Computed properties of Y8ON3 (C222)

Y8ON3 was built from Sc2O (I41/amd; itself a constructed crystal) by replacing Sc by Y, then replacing 75% of the O by N in an ordered pattern.

The geometry is from r2SCAN (VASP, 520 eV cutoff) under symmetry constraints. Values from PBEsol (VASP) and the machine-learned potential SevenNet-0 follow a separate relaxation.

Computing times, on virtual CPUs of a shared AMD EPYC server
Method | k-points | One run
r2SCAN (VASP) | 5×5×5 | 3 min on 6 CPUs
PBEsol (VASP) | 5×5×5 | 3.6 min on 2 CPUs
SevenNet-0 | n/a | under 1 s on 1 CPU
One run is the wall time to compute the 12-atom cell from scratch, at fixed geometry with those k-points, plus any analysis of its bands, orbitals and charges, which differs between methods.

The density of states is a broadened average over interpolated bands, and can be 20% or more from the value at the Fermi level itself.

data_Y8ON3
_symmetry_space_group_name_H-M 'C222'
_symmetry_Int_Tables_number 21
_cell_length_a 6.792
_cell_length_b 10.747
_cell_length_c 6.794
_cell_angle_alpha 90
_cell_angle_beta 90
_cell_angle_gamma 90
loop_
_atom_site_label
_atom_site_fract_x
_atom_site_fract_y
_atom_site_fract_z
N1 0.25 0.25 0.2492
O1 0 0.5 0
N2 0 0 0.5
Y1 0 0.2324 0.5
Y2 0 0.2663 0
Y3 0.2477 0.0208 0.2517

Property | r2SCAN | PBEsol | SevenNet-0
Formation energy (eV/atom) | −1.481 | −1.406 | −1.351
Volume per atom (Å³) | 20.66 | 19.86 | 20.66
Density of states within 0.4 eV of E_F (states/eV per atom) | 0.76 | 0.82 | n/a

It has no band gap in r2SCAN, and the states at the Fermi level are mainly Y d and Y p.

At 0 K, SevenNet-0 finds it unstable, with imaginary vibration at the zone centre (down to 51i cm⁻¹). Its r2SCAN energy of mixing from Y2O and Y2N in the I41/amd structure is −13 meV/atom.